Relaxed structures from a DFT study of gaseous Ga(NCO)2; name: bis(isocyanato)gallium

They can include metastable forms and fragments. An ion may have rearranged or come apart. Learned potentials proposed many of the starting structures.

The neutral form of Ga(NCO)2 (2 C, 1 Ga, 2 N and 2 O atoms, doublet), relaxed in ωB97X-D3(BJ):
7
pbc="F F F"
Ga 0.031 -0.461 -0.559
O 2.455 -2.281 1.987
C 1.705 -1.539 1.49
N 0.929 -0.735 1.031
O -2.415 2.277 -2.04
C -1.712 1.664 -1.34
N -0.993 1.075 -0.568

The cation of Ga(NCO)2 (2 C, 1 Ga, 2 N and 2 O atoms, charge +1, singlet), relaxed in ωB97X-D3(BJ):
7
pbc="F F F"
Ga 0.022 -0.236 -0.275
O 2.089 -1.907 2.597
C 1.54 -1.625 1.634
N 0.973 -1.388 0.574
O -2.158 2.699 -1.677
C -1.551 1.748 -1.49
N -0.915 0.709 -1.363

The anion of Ga(NCO)2 (2 C, 1 Ga, 2 N and 2 O atoms, charge -1, singlet), relaxed in ωB97X-D3(BJ):
7
pbc="F F F"
Ga -0.042 -0.874 -0.935
O 2.362 -2.05 2.258
C 1.641 -1.429 1.536
N 0.923 -0.784 0.839
O -2.373 2.483 -1.756
C -1.628 1.704 -1.241
N -0.882 0.949 -0.7
